Trigonal KCu3Se2 from first principles

KCu3Se2 was derived from RbCu3Se2 (P-3m1; itself a constructed crystal) by replacing Rb by K.

How was it computed?
r2SCAN: meta-GGA DFT (VASP), gave the structure
G0W0@r2SCAN: many-body GW (VASP), at the r2SCAN geometry

Computing times, on virtual CPUs of a shared Intel Xeon server
Method | k-points | One run
r2SCAN (VASP) | 6×6×4 | 4.5 min on 1 CPU
HLE17 (VASP) | 6×6×4 | 5.9 min on 1 CPU
mBJ (VASP) | 6×6×4 | 6.8 min on 1 CPU
DD-r2SCANH (VASP) | 3×3×2 | 3.2 min on 1 CPU
HSE06 (VASP) | 4×4×3 | 4.3 min on 16 CPUs
G0W0@r2SCAN (VASP) | 3×3×2 | 14 min on 16 CPUs
evGW@r2SCAN (VASP) | 3×3×2 | 9 min on 16 CPUs
One run is the wall time to compute the 6-atom cell from scratch, at fixed geometry with those k-points, plus any analysis of its bands, orbitals and charges, which differs between methods. One run of DD-r2SCANH (VASP) leaves out the run for its permittivity. Semilocal runs correct the energies, forces and stresses of HSE06 (VASP) for a coarse k-mesh, and a single run's time leaves them out.

The G0W0@r2SCAN gap is rough, as its basis and k-mesh aren't fully converged. For the thermal conductivity, force constants were fitted to randomly displaced supercells, with k-meshes of their own, for the phonons' Boltzmann equation with three-phonon, four-phonon and isotope scattering. The crystal is perfect, ordered and at its 0 K volume, and conduction and scattering by electrons are left out. With r2SCAN or PBEsol, half of about 90 measured crystals came within a fifth and nine in ten within a factor of 2, not counting the softest and most anharmonic, for which no value is given. Heat that tunnels between modes is added, by Wigner's formula. Where no program gave Born charges under r2SCAN, PBEsol's were used, which in eleven tests changed a value by up to 4%.

Where are the atoms?
The crystal is trigonal (P-3m1). Its primitive cell in POSCAR format:
KCu3Se2
1.0
5.1966 0 0
-2.5983 4.5003 0
0 0 6.5124
Cu Se K
3 2 1
Direct
0.5 0 0.5
0 0.5 0.5
0.5 0.5 0.5
0.3333 0.6667 0.233
0.6667 0.3333 0.767
0 0 0

What does the calculation predict?
Band gap (eV): r2SCAN gives 1.35, G0W0@r2SCAN gives 1.61
Formation energy (eV/atom): r2SCAN gives −0.510
Volume per atom (Å³): r2SCAN gives 25.38
Mean lattice thermal conductivity at 300 K (W/(m K)): r2SCAN gives 0.874

In r2SCAN the gap is indirect; the valence edge is mainly Cu d and Se p; the conduction edge is mainly Cu p. In Quantum ESPRESSO, PBEsol gives a band gap of 0.92 eV (while in VASP it gives 1.03 eV) and a volume per atom of 24.07 Å³ (while in VASP it gives 24.57 Å³). evGW@r2SCAN tends to overestimate gaps. The self-consistent evGW@r2SCAN in the program VASP gives a band gap of 1.89 eV. HLE17 in the program VASP disagrees on the band gap, giving 2.64 eV. Local-orbital LDA in the program SIESTA disagrees on the formation energy, giving −0.229 eV/atom.

What is known of its stability?
At 0 K, r2SCAN finds a vibration that is very soft or unstable, though PBEsol in the program VASP finds no imaginary vibration at the zone centre.